Relaxed structures from a DFT study of the reaction Cl* + H* → HCl(g) (recombinative desorption) at two neighbouring rebonded atoms at a step's foot (Ge-Cl and Ge-H) on otherwise Cl-covered Si(001)-2×1 with rebonded SB steps

They can include metastable forms and reference structures, such as a clean host or a free molecule. Learned potentials proposed many of the starting structures, and made any amorphous part.

A slab (Cl27Ge2H65Si202), relaxed in r2SCAN+rVV10 with the first 128 atoms held:
296
Lattice="15.3748 0 0 0 30.7495 0 0 0 22.5" pbc="T T F"
H 1.922 0.789 6
H 5.766 0.789 6
H 9.609 0.789 6
H 13.453 0.789 6
H 1.922 3.055 6
H 5.766 3.055 6
H 9.609 3.055 6
H 13.453 3.055 6
H 1.922 4.633 6
H 5.766 4.633 6
H 9.609 4.633 6
H 13.453 4.633 6
H 1.922 6.899 6
H 5.766 6.899 6
H 9.609 6.899 6
H 13.453 6.899 6
H 1.922 8.476 6
H 5.766 8.476 6
H 9.609 8.476 6
H 13.453 8.476 6
H 1.922 10.742 6
H 5.766 10.742 6
H 9.609 10.742 6
H 13.453 10.742 6
H 1.922 12.32 6
H 5.766 12.32 6
H 9.609 12.32 6
H 13.453 12.32 6
H 1.922 14.586 6
H 5.766 14.586 6
H 9.609 14.586 6
H 13.453 14.586 6
H 1.922 16.164 6
H 5.766 16.164 6
H 9.609 16.164 6
H 13.453 16.164 6
H 1.922 18.43 6
H 5.766 18.43 6
H 9.609 18.43 6
H 13.453 18.43 6
H 1.922 20.007 6
H 5.766 20.007 6
H 9.609 20.007 6
H 13.453 20.007 6
H 1.922 22.273 6
H 5.766 22.273 6
H 9.609 22.273 6
H 13.453 22.273 6
H 1.922 23.851 6
H 5.766 23.851 6
H 9.609 23.851 6
H 13.453 23.851 6
H 1.922 26.117 6
H 5.766 26.117 6
H 9.609 26.117 6
H 13.453 26.117 6
H 1.922 27.695 6
H 5.766 27.695 6
H 9.609 27.695 6
H 13.453 27.695 6
H 1.922 29.961 6
H 5.766 29.961 6
H 9.609 29.961 6
H 13.453 29.961 6
Si 1.922 1.922 6.968
Si 5.766 1.922 6.968
Si 9.609 1.922 6.968
Si 13.453 1.922 6.968
Si 1.922 5.766 6.968
Si 5.766 5.766 6.968
Si 9.609 5.766 6.968
Si 13.453 5.766 6.968
Si 1.922 9.609 6.968
Si 5.766 9.609 6.968
Si 9.609 9.609 6.968
Si 13.453 9.609 6.968
Si 1.922 13.453 6.968
Si 5.766 13.453 6.968
Si 9.609 13.453 6.968
Si 13.453 13.453 6.968
Si 1.922 17.297 6.968
Si 5.766 17.297 6.968
Si 9.609 17.297 6.968
Si 13.453 17.297 6.968
Si 1.922 21.14 6.968
Si 5.766 21.14 6.968
Si 9.609 21.14 6.968
Si 13.453 21.14 6.968
Si 1.922 24.984 6.968
Si 5.766 24.984 6.968
Si 9.609 24.984 6.968
Si 13.453 24.984 6.968
Si 1.922 28.828 6.968
Si 5.766 28.828 6.968
Si 9.609 28.828 6.968
Si 13.453 28.828 6.968
Si 0 1.922 8.327
Si 3.844 1.922 8.327
Si 7.687 1.922 8.327
Si 11.531 1.922 8.327
Si 0 5.766 8.327
Si 3.844 5.766 8.327
Si 7.687 5.766 8.327
Si 11.531 5.766 8.327
Si 0 9.609 8.327
Si 3.844 9.609 8.327
Si 7.687 9.609 8.327
Si 11.531 9.609 8.327
Si 0 13.453 8.327
Si 3.844 13.453 8.327
Si 7.687 13.453 8.327
Si 11.531 13.453 8.327
Si 0 17.297 8.327
Si 3.844 17.297 8.327
Si 7.687 17.297 8.327
Si 11.531 17.297 8.327
Si 0 21.14 8.327
Si 3.844 21.14 8.327
Si 7.687 21.14 8.327
Si 11.531 21.14 8.327
Si 0 24.984 8.327
Si 3.844 24.984 8.327
Si 7.687 24.984 8.327
Si 11.531 24.984 8.327
Si 0 28.828 8.327
Si 3.844 28.828 8.327
Si 7.687 28.828 8.327
Si 11.531 28.828 8.327
Si 0.001 3.843 9.632
Si 3.844 3.843 9.632
Si 7.688 3.843 9.633
Si 11.531 3.843 9.632
Si 3.861 11.528 9.622
Si 7.671 11.527 9.624
Si 11.547 11.529 9.621
Si 15.359 11.529 9.62
Si 3.859 26.91 9.62
Si 7.671 26.908 9.619
Si 11.547 26.909 9.619
Si 15.359 26.909 9.62
Si 3.868 15.382 9.669
Si 7.664 15.381 9.671
Si 11.556 15.382 9.669
Si 15.35 15.381 9.67
Si 3.876 19.219 9.709
Si 7.655 19.219 9.709
Si 11.565 19.219 9.708
Si 15.343 19.219 9.709
Si 3.868 23.056 9.669
Si 7.662 23.056 9.67
Si 11.556 23.056 9.668
Si 15.35 23.056 9.669
Si -0.001 7.718 9.788
Si 3.841 7.717 9.787
Si 7.684 7.72 9.789
Si 11.537 7.718 9.787
Si 3.845 30.717 9.789
Si 7.683 30.717 9.79
Si 11.533 30.717 9.789
Si 15.373 30.717 9.789
Si 1.922 11.515 10.886
Si 9.609 11.514 10.889
Si 1.922 26.921 10.885
Si 9.61 26.921 10.884
Si 1.922 3.842 10.952
Si 5.766 3.841 10.951
Si 9.61 3.841 10.952
Si 13.454 3.841 10.952
Si 5.765 11.582 10.966
Si 13.454 11.584 10.958
Si 1.921 15.39 10.956
Si 9.611 15.387 10.957
Si 1.923 19.219 11.004
Si 9.611 19.22 11.002
Si 1.921 23.049 10.954
Si 9.609 23.049 10.953
Si 5.765 26.851 10.957
Si 13.453 26.851 10.957
Si 5.765 15.428 11.071
Si 13.452 15.428 11.073
Si 5.765 23.008 11.072
Si 13.453 23.009 11.071
Si 1.921 7.764 11.225
Si 5.759 7.773 11.232
Si 9.613 7.757 11.219
Si 13.457 7.781 11.234
Si 5.766 19.219 11.168
Si 13.454 19.22 11.167
Si 1.922 30.67 11.226
Si 5.764 30.654 11.236
Si 9.609 30.67 11.225
Si 13.453 30.652 11.234
Si 1.922 13.417 12.186
Si 9.61 13.418 12.195
Si 1.922 25.02 12.187
Si 9.609 25.02 12.186
Si 5.761 13.476 12.346
Si 13.452 13.474 12.344
Si 1.923 17.277 12.31
Si 9.612 17.278 12.307
Si 1.923 21.162 12.308
Si 9.61 21.163 12.307
Si 5.766 24.963 12.34
Si 13.453 24.963 12.341
Si 1.921 1.991 12.424
Si 5.767 1.986 12.423
Si 9.611 1.99 12.424
Si 13.453 1.984 12.423
Si 1.922 5.692 12.425
Si 5.765 5.695 12.424
Si 9.61 5.692 12.423
Si 13.455 5.698 12.421
Si 1.917 9.844 12.525
Si 9.636 9.832 12.505
Si 5.721 9.856 12.543
Si 13.471 9.871 12.542
Si 5.765 17.276 12.547
Si 13.453 17.276 12.547
Si 5.766 21.164 12.548
Si 13.453 21.165 12.547
Si 1.923 28.591 12.524
Si 5.766 28.563 12.547
Si 9.61 28.591 12.523
Si 13.454 28.562 12.547
Si 3.845 2.625 13.634
Si 7.687 2.629 13.633
Si 11.533 2.628 13.636
Si 15.373 2.628 13.635
Si -0.001 5.055 13.633
Si 3.844 5.053 13.635
Si 7.687 5.056 13.635
Si 11.534 5.056 13.63
Si 0.052 13.132 13.583
Si 3.789 13.134 13.588
Si 7.737 13.182 13.594
Si 11.48 13.152 13.595
Si 0.052 25.304 13.584
Si 3.793 25.306 13.585
Si 7.738 25.307 13.583
Si 11.479 25.309 13.584
Si 0.021 10.626 13.732
Si 3.806 10.627 13.743
Ge 7.705 10.628 13.735
Si 0.019 27.809 13.737
Si 3.825 27.811 13.737
Si 7.706 27.811 13.735
Si 11.513 27.811 13.735
Ge 11.525 10.612 13.798
Si 0.104 17.182 13.801
Si 3.739 17.181 13.803
Si 7.793 17.196 13.798
Si 11.428 17.192 13.801
Si 0.105 21.258 13.8
Si 3.741 21.259 13.801
Si 7.793 21.263 13.801
Si 11.427 21.262 13.801
Si 0.699 15.066 14.906
Si 3.14 15.068 14.91
Si 8.395 15.1 14.919
Si 10.834 15.087 14.915
Si 0.702 23.371 14.908
Si 3.143 23.372 14.909
Si 8.388 23.375 14.907
Si 10.83 23.376 14.908
Si 0.706 19.219 14.977
Si 3.139 19.22 14.98
Si 8.394 19.229 14.978
Si 10.826 19.228 14.981
H 11.506 10.091 15.237
Cl 0 1.908 15.565
Cl 3.846 1.898 15.562
Cl 7.687 1.914 15.565
Cl 11.533 1.916 15.57
Cl 0.001 5.78 15.563
Cl 3.844 5.772 15.566
Cl 7.686 5.775 15.565
Cl 11.534 5.778 15.562
Cl 3.82 9.935 15.685
Cl 15.354 9.931 15.677
Cl 0.017 28.509 15.679
Cl 3.828 28.506 15.68
Cl 7.708 28.507 15.678
Cl 11.513 28.511 15.677
Cl 7.788 9.873 15.773
Cl 0.039 15.097 16.86
Cl 3.794 15.102 16.865
Cl 7.731 15.13 16.87
Cl 11.495 15.122 16.869
Cl 0.03 19.217 16.925
Cl 3.812 19.223 16.93
Cl 7.711 19.221 16.924
Cl 11.5 19.225 16.93
Cl 0.046 23.342 16.863
Cl 3.801 23.347 16.863
Cl 7.727 23.344 16.86
Cl 11.489 23.346 16.861

A slab (Cl26Ge2H64Si202), relaxed in r2SCAN+rVV10 with the first 128 atoms held:
294
Lattice="15.3748 0 0 0 30.7495 0 0 0 22.5" pbc="T T F"
H 1.922 0.789 6
H 5.766 0.789 6
H 9.609 0.789 6
H 13.453 0.789 6
H 1.922 3.055 6
H 5.766 3.055 6
H 9.609 3.055 6
H 13.453 3.055 6
H 1.922 4.633 6
H 5.766 4.633 6
H 9.609 4.633 6
H 13.453 4.633 6
H 1.922 6.899 6
H 5.766 6.899 6
H 9.609 6.899 6
H 13.453 6.899 6
H 1.922 8.476 6
H 5.766 8.476 6
H 9.609 8.476 6
H 13.453 8.476 6
H 1.922 10.742 6
H 5.766 10.742 6
H 9.609 10.742 6
H 13.453 10.742 6
H 1.922 12.32 6
H 5.766 12.32 6
H 9.609 12.32 6
H 13.453 12.32 6
H 1.922 14.586 6
H 5.766 14.586 6
H 9.609 14.586 6
H 13.453 14.586 6
H 1.922 16.164 6
H 5.766 16.164 6
H 9.609 16.164 6
H 13.453 16.164 6
H 1.922 18.43 6
H 5.766 18.43 6
H 9.609 18.43 6
H 13.453 18.43 6
H 1.922 20.007 6
H 5.766 20.007 6
H 9.609 20.007 6
H 13.453 20.007 6
H 1.922 22.273 6
H 5.766 22.273 6
H 9.609 22.273 6
H 13.453 22.273 6
H 1.922 23.851 6
H 5.766 23.851 6
H 9.609 23.851 6
H 13.453 23.851 6
H 1.922 26.117 6
H 5.766 26.117 6
H 9.609 26.117 6
H 13.453 26.117 6
H 1.922 27.695 6
H 5.766 27.695 6
H 9.609 27.695 6
H 13.453 27.695 6
H 1.922 29.961 6
H 5.766 29.961 6
H 9.609 29.961 6
H 13.453 29.961 6
Si 1.922 1.922 6.968
Si 5.766 1.922 6.968
Si 9.609 1.922 6.968
Si 13.453 1.922 6.968
Si 1.922 5.766 6.968
Si 5.766 5.766 6.968
Si 9.609 5.766 6.968
Si 13.453 5.766 6.968
Si 1.922 9.609 6.968
Si 5.766 9.609 6.968
Si 9.609 9.609 6.968
Si 13.453 9.609 6.968
Si 1.922 13.453 6.968
Si 5.766 13.453 6.968
Si 9.609 13.453 6.968
Si 13.453 13.453 6.968
Si 1.922 17.297 6.968
Si 5.766 17.297 6.968
Si 9.609 17.297 6.968
Si 13.453 17.297 6.968
Si 1.922 21.14 6.968
Si 5.766 21.14 6.968
Si 9.609 21.14 6.968
Si 13.453 21.14 6.968
Si 1.922 24.984 6.968
Si 5.766 24.984 6.968
Si 9.609 24.984 6.968
Si 13.453 24.984 6.968
Si 1.922 28.828 6.968
Si 5.766 28.828 6.968
Si 9.609 28.828 6.968
Si 13.453 28.828 6.968
Si 0 1.922 8.327
Si 3.844 1.922 8.327
Si 7.687 1.922 8.327
Si 11.531 1.922 8.327
Si 0 5.766 8.327
Si 3.844 5.766 8.327
Si 7.687 5.766 8.327
Si 11.531 5.766 8.327
Si 0 9.609 8.327
Si 3.844 9.609 8.327
Si 7.687 9.609 8.327
Si 11.531 9.609 8.327
Si 0 13.453 8.327
Si 3.844 13.453 8.327
Si 7.687 13.453 8.327
Si 11.531 13.453 8.327
Si 0 17.297 8.327
Si 3.844 17.297 8.327
Si 7.687 17.297 8.327
Si 11.531 17.297 8.327
Si 0 21.14 8.327
Si 3.844 21.14 8.327
Si 7.687 21.14 8.327
Si 11.531 21.14 8.327
Si 0 24.984 8.327
Si 3.844 24.984 8.327
Si 7.687 24.984 8.327
Si 11.531 24.984 8.327
Si 0 28.828 8.327
Si 3.844 28.828 8.327
Si 7.687 28.828 8.327
Si 11.531 28.828 8.327
Si 0.001 3.843 9.632
Si 3.844 3.843 9.631
Si 7.685 3.843 9.631
Si 11.53 3.843 9.632
Si 3.877 11.53 9.622
Si 7.672 11.523 9.638
Si 11.529 11.528 9.626
Si 15.371 11.527 9.618
Si 3.86 26.909 9.618
Si 7.671 26.909 9.618
Si 11.547 26.909 9.619
Si 15.359 26.909 9.619
Si 3.873 15.381 9.668
Si 7.658 15.383 9.67
Si 11.552 15.382 9.669
Si 15.355 15.383 9.667
Si 3.876 19.219 9.707
Si 7.653 19.22 9.707
Si 11.563 19.219 9.708
Si 15.343 19.219 9.708
Si 3.868 23.056 9.669
Si 7.662 23.056 9.668
Si 11.556 23.056 9.669
Si 15.351 23.056 9.669
Si 0.009 7.714 9.779
Si 3.849 7.718 9.788
Si 7.67 7.715 9.785
Si 11.524 7.718 9.783
Si 3.846 30.718 9.788
Si 7.685 30.718 9.789
Si 11.533 30.718 9.789
Si 15.373 30.718 9.789
Si 9.607 3.838 10.949
Si 1.934 11.514 10.884
Si 9.614 11.515 10.943
Si 13.447 11.602 10.943
Si 1.922 26.921 10.885
Si 9.609 26.923 10.884
Si 1.923 3.843 10.952
Si 5.764 3.845 10.954
Si 13.453 3.838 10.951
Si 5.772 11.574 10.981
Si 1.926 15.39 10.952
Si 9.605 15.395 10.954
Si 1.922 19.219 11.002
Si 9.608 19.224 10.999
Si 1.922 23.048 10.954
Si 9.609 23.051 10.952
Si 5.765 26.851 10.957
Si 13.453 26.851 10.957
Si 5.765 15.42 11.078
Si 13.455 15.444 11.062
Si 5.765 23.01 11.07
Si 13.453 23.01 11.07
Si 1.923 7.766 11.222
Si 5.756 7.806 11.243
Si 9.599 7.758 11.213
Si 13.458 7.758 11.204
Si 5.764 19.22 11.166
Si 13.453 19.223 11.166
Si 1.922 30.67 11.224
Si 5.765 30.653 11.234
Si 9.609 30.67 11.224
Si 13.453 30.652 11.234
Si 1.936 13.418 12.182
Si 9.564 13.442 12.214
Si 1.922 25.019 12.186
Si 9.609 25.021 12.186
Si 13.468 13.493 12.334
Si 1.924 17.276 12.307
Si 9.602 17.286 12.306
Si 1.922 21.161 12.308
Si 9.608 21.167 12.306
Si 5.765 24.963 12.341
Si 13.453 24.964 12.341
Si 1.922 1.99 12.424
Si 5.764 1.986 12.421
Si 9.607 1.99 12.425
Si 13.452 1.984 12.424
Si 1.923 5.696 12.422
Si 5.762 5.711 12.413
Si 9.602 5.692 12.414
Si 13.455 5.694 12.419
Si 5.79 13.471 12.355
Si 1.927 9.843 12.525
Si 13.506 9.836 12.504
Si 5.765 17.277 12.543
Si 13.454 17.282 12.548
Si 5.765 21.165 12.545
Si 13.453 21.167 12.547
Si 1.922 28.591 12.524
Si 5.765 28.565 12.546
Si 9.609 28.593 12.523
Si 13.453 28.564 12.547
Si 9.404 9.781 12.569
Si 5.818 9.877 12.572
Ge 11.442 10.704 13.394
Si -0.001 2.629 13.632
Si 3.845 2.632 13.631
Si 7.683 2.633 13.631
Si 11.531 2.632 13.63
Si 0.002 5.055 13.63
Si 3.848 5.058 13.629
Si 7.679 5.059 13.624
Si 11.527 5.059 13.621
Si 0.062 13.142 13.576
Si 3.804 13.121 13.579
Si 7.732 13.123 13.645
Si 11.476 13.242 13.558
Si 0.052 25.306 13.583
Si 3.792 25.306 13.583
Si 7.739 25.311 13.582
Si 11.479 25.31 13.582
Si 0.029 10.645 13.724
Si 3.846 10.608 13.714
Si 0.019 27.809 13.735
Si 3.825 27.809 13.735
Si 7.706 27.812 13.734
Si 11.512 27.812 13.734
Si 0.107 17.183 13.8
Si 3.741 17.179 13.8
Si 7.787 17.206 13.802
Si 11.423 17.209 13.796
Si 0.105 21.258 13.801
Si 3.74 21.257 13.801
Si 7.79 21.271 13.799
Si 11.426 21.27 13.798
Ge 7.647 10.492 14.17
Si 0.71 15.071 14.903
Si 3.15 15.057 14.898
Si 8.353 15.095 14.895
Si 10.793 15.13 14.927
Si 0.702 23.372 14.904
Si 3.143 23.372 14.904
Si 8.388 23.382 14.903
Si 10.828 23.381 14.904
Si 0.708 19.221 14.978
Si 3.139 19.217 14.977
Si 8.389 19.24 14.976
Si 10.82 19.241 14.978
Cl -0.001 1.915 15.565
Cl 3.843 1.916 15.564
Cl 7.686 1.92 15.566
Cl 11.531 1.928 15.567
Cl 3.844 5.771 15.563
Cl 7.688 5.781 15.557
Cl 11.529 5.786 15.554
Cl 15.372 5.774 15.563
Cl 3.837 9.928 15.669
Cl 15.33 9.947 15.668
Cl 0.018 28.5 15.68
Cl 3.826 28.5 15.68
Cl 7.706 28.503 15.678
Cl 11.513 28.504 15.679
Cl 0.043 15.087 16.855
Cl 3.8 15.088 16.856
Cl 7.709 15.143 16.859
Cl 11.474 15.134 16.871
Cl 0.034 19.218 16.927
Cl 3.81 19.219 16.927
Cl 7.717 19.237 16.926
Cl 11.498 19.232 16.926
Cl 0.043 23.348 16.858
Cl 3.801 23.348 16.858
Cl 7.728 23.355 16.857
Cl 11.488 23.353 16.857

A slab (Cl26Ge2H64Si202), relaxed in r2SCAN+rVV10 with the first 128 atoms held:
294
Lattice="15.3748 0 0 0 30.7495 0 0 0 22.5" pbc="T T F"
H 1.922 0.789 6
H 5.766 0.789 6
H 9.609 0.789 6
H 13.453 0.789 6
H 1.922 3.055 6
H 5.766 3.055 6
H 9.609 3.055 6
H 13.453 3.055 6
H 1.922 4.633 6
H 5.766 4.633 6
H 9.609 4.633 6
H 13.453 4.633 6
H 1.922 6.899 6
H 5.766 6.899 6
H 9.609 6.899 6
H 13.453 6.899 6
H 1.922 8.476 6
H 5.766 8.476 6
H 9.609 8.476 6
H 13.453 8.476 6
H 1.922 10.742 6
H 5.766 10.742 6
H 9.609 10.742 6
H 13.453 10.742 6
H 1.922 12.32 6
H 5.766 12.32 6
H 9.609 12.32 6
H 13.453 12.32 6
H 1.922 14.586 6
H 5.766 14.586 6
H 9.609 14.586 6
H 13.453 14.586 6
H 1.922 16.164 6
H 5.766 16.164 6
H 9.609 16.164 6
H 13.453 16.164 6
H 1.922 18.43 6
H 5.766 18.43 6
H 9.609 18.43 6
H 13.453 18.43 6
H 1.922 20.007 6
H 5.766 20.007 6
H 9.609 20.007 6
H 13.453 20.007 6
H 1.922 22.273 6
H 5.766 22.273 6
H 9.609 22.273 6
H 13.453 22.273 6
H 1.922 23.851 6
H 5.766 23.851 6
H 9.609 23.851 6
H 13.453 23.851 6
H 1.922 26.117 6
H 5.766 26.117 6
H 9.609 26.117 6
H 13.453 26.117 6
H 1.922 27.695 6
H 5.766 27.695 6
H 9.609 27.695 6
H 13.453 27.695 6
H 1.922 29.961 6
H 5.766 29.961 6
H 9.609 29.961 6
H 13.453 29.961 6
Si 1.922 1.922 6.968
Si 5.766 1.922 6.968
Si 9.609 1.922 6.968
Si 13.453 1.922 6.968
Si 1.922 5.766 6.968
Si 5.766 5.766 6.968
Si 9.609 5.766 6.968
Si 13.453 5.766 6.968
Si 1.922 9.609 6.968
Si 5.766 9.609 6.968
Si 9.609 9.609 6.968
Si 13.453 9.609 6.968
Si 1.922 13.453 6.968
Si 5.766 13.453 6.968
Si 9.609 13.453 6.968
Si 13.453 13.453 6.968
Si 1.922 17.297 6.968
Si 5.766 17.297 6.968
Si 9.609 17.297 6.968
Si 13.453 17.297 6.968
Si 1.922 21.14 6.968
Si 5.766 21.14 6.968
Si 9.609 21.14 6.968
Si 13.453 21.14 6.968
Si 1.922 24.984 6.968
Si 5.766 24.984 6.968
Si 9.609 24.984 6.968
Si 13.453 24.984 6.968
Si 1.922 28.828 6.968
Si 5.766 28.828 6.968
Si 9.609 28.828 6.968
Si 13.453 28.828 6.968
Si 0 1.922 8.327
Si 3.844 1.922 8.327
Si 7.687 1.922 8.327
Si 11.531 1.922 8.327
Si 0 5.766 8.327
Si 3.844 5.766 8.327
Si 7.687 5.766 8.327
Si 11.531 5.766 8.327
Si 0 9.609 8.327
Si 3.844 9.609 8.327
Si 7.687 9.609 8.327
Si 11.531 9.609 8.327
Si 0 13.453 8.327
Si 3.844 13.453 8.327
Si 7.687 13.453 8.327
Si 11.531 13.453 8.327
Si 0 17.297 8.327
Si 3.844 17.297 8.327
Si 7.687 17.297 8.327
Si 11.531 17.297 8.327
Si 0 21.14 8.327
Si 3.844 21.14 8.327
Si 7.687 21.14 8.327
Si 11.531 21.14 8.327
Si 0 24.984 8.327
Si 3.844 24.984 8.327
Si 7.687 24.984 8.327
Si 11.531 24.984 8.327
Si 0 28.828 8.327
Si 3.844 28.828 8.327
Si 7.687 28.828 8.327
Si 11.531 28.828 8.327
Si 0 3.843 9.631
Si 3.843 3.843 9.632
Si 7.688 3.843 9.632
Si 11.534 3.843 9.631
Si 3.847 11.527 9.618
Si 7.69 11.528 9.626
Si 11.546 11.523 9.638
Si 15.341 11.53 9.622
Si 3.86 26.909 9.619
Si 7.671 26.909 9.619
Si 11.548 26.909 9.618
Si 15.359 26.909 9.618
Si 3.863 15.383 9.667
Si 7.666 15.381 9.669
Si 11.56 15.383 9.67
Si 15.346 15.381 9.668
Si 3.876 19.219 9.708
Si 7.655 19.219 9.708
Si 11.566 19.22 9.707
Si 15.343 19.219 9.707
Si 3.868 23.056 9.669
Si 7.663 23.056 9.669
Si 11.556 23.056 9.669
Si 15.351 23.056 9.669
Si 3.835 7.714 9.779
Si 7.695 7.718 9.783
Si 11.548 7.715 9.785
Si 15.369 7.718 9.788
Si 3.846 30.718 9.789
Si 7.686 30.718 9.789
Si 11.533 30.718 9.789
Si 15.373 30.718 9.788
Si 9.612 3.838 10.949
Si 1.91 11.514 10.884
Si 9.604 11.515 10.943
Si 5.771 11.602 10.943
Si 1.922 26.921 10.885
Si 9.609 26.923 10.884
Si 1.921 3.843 10.952
Si 5.765 3.838 10.951
Si 13.454 3.845 10.954
Si 13.446 11.574 10.981
Si 1.918 15.39 10.952
Si 9.613 15.395 10.954
Si 1.921 19.219 11.002
Si 9.611 19.224 10.999
Si 1.922 23.048 10.954
Si 9.61 23.051 10.952
Si 5.765 26.851 10.957
Si 13.453 26.851 10.957
Si 5.763 15.444 11.063
Si 13.453 15.42 11.078
Si 5.765 23.01 11.07
Si 13.454 23.01 11.07
Si 1.92 7.766 11.222
Si 5.761 7.758 11.204
Si 9.62 7.758 11.213
Si 13.462 7.806 11.242
Si 5.765 19.223 11.166
Si 13.455 19.22 11.166
Si 1.922 30.67 11.224
Si 5.766 30.652 11.234
Si 9.61 30.67 11.224
Si 13.453 30.653 11.234
Si 1.908 13.418 12.182
Si 9.655 13.442 12.214
Si 1.922 25.019 12.186
Si 9.609 25.022 12.186
Si 5.75 13.492 12.334
Si 1.919 17.276 12.307
Si 9.616 17.286 12.306
Si 1.922 21.161 12.308
Si 9.61 21.167 12.307
Si 5.765 24.964 12.341
Si 13.453 24.964 12.341
Si 1.921 1.99 12.424
Si 5.766 1.984 12.424
Si 9.612 1.99 12.425
Si 13.454 1.986 12.421
Si 1.92 5.696 12.422
Si 5.763 5.694 12.419
Si 9.616 5.692 12.414
Si 13.456 5.711 12.413
Si 13.428 13.471 12.354
Si 1.916 9.842 12.525
Si 5.713 9.836 12.504
Si 5.764 17.282 12.548
Si 13.453 17.277 12.543
Si 5.765 21.167 12.547
Si 13.454 21.165 12.545
Si 1.922 28.591 12.524
Si 5.765 28.564 12.547
Si 9.609 28.593 12.522
Si 13.454 28.565 12.546
Si 9.814 9.781 12.569
Si 13.401 9.877 12.572
Ge 7.776 10.704 13.395
Si -0.001 2.632 13.631
Si 3.845 2.629 13.632
Si 7.688 2.633 13.63
Si 11.535 2.633 13.631
Si 3.842 5.055 13.63
Si 7.691 5.06 13.621
Si 11.54 5.059 13.624
Si 15.37 5.058 13.629
Si 0.039 13.121 13.578
Si 3.782 13.141 13.576
Si 11.486 13.123 13.645
Si 7.742 13.242 13.558
Si 0.052 25.306 13.583
Si 3.792 25.306 13.583
Si 7.739 25.311 13.582
Si 11.48 25.311 13.582
Si 3.815 10.645 13.724
Si 15.372 10.608 13.713
Si 0.019 27.809 13.735
Si 3.824 27.809 13.735
Si 7.707 27.812 13.734
Si 11.512 27.812 13.734
Si 0.102 17.179 13.8
Si 3.737 17.183 13.8
Si 7.796 17.21 13.796
Si 11.431 17.206 13.802
Si 0.104 21.257 13.801
Si 3.739 21.258 13.801
Si 7.792 21.27 13.798
Si 11.428 21.271 13.799
Ge 11.572 10.492 14.169
Si 0.693 15.057 14.898
Si 3.134 15.071 14.904
Si 8.425 15.13 14.927
Si 10.865 15.095 14.895
Si 0.701 23.372 14.904
Si 3.142 23.373 14.904
Si 8.39 23.381 14.904
Si 10.83 23.382 14.903
Si 0.704 19.217 14.977
Si 3.136 19.221 14.978
Si 8.399 19.241 14.978
Si 10.83 19.24 14.976
Cl 0.001 1.916 15.564
Cl 3.844 1.915 15.566
Cl 7.688 1.928 15.567
Cl 11.533 1.92 15.566
Cl 0 5.771 15.563
Cl 3.846 5.773 15.563
Cl 7.69 5.786 15.553
Cl 11.531 5.781 15.557
Cl 0.007 9.928 15.669
Cl 3.888 9.946 15.668
Cl 0.018 28.501 15.68
Cl 3.826 28.501 15.68
Cl 7.706 28.504 15.678
Cl 11.513 28.504 15.678
Cl 0.044 15.088 16.856
Cl 3.8 15.087 16.855
Cl 7.745 15.134 16.871
Cl 11.509 15.144 16.859
Cl 0.034 19.219 16.927
Cl 3.809 19.218 16.927
Cl 7.721 19.232 16.926
Cl 11.501 19.237 16.926
Cl 0.043 23.348 16.858
Cl 3.8 23.348 16.858
Cl 7.73 23.353 16.857
Cl 11.49 23.354 16.857
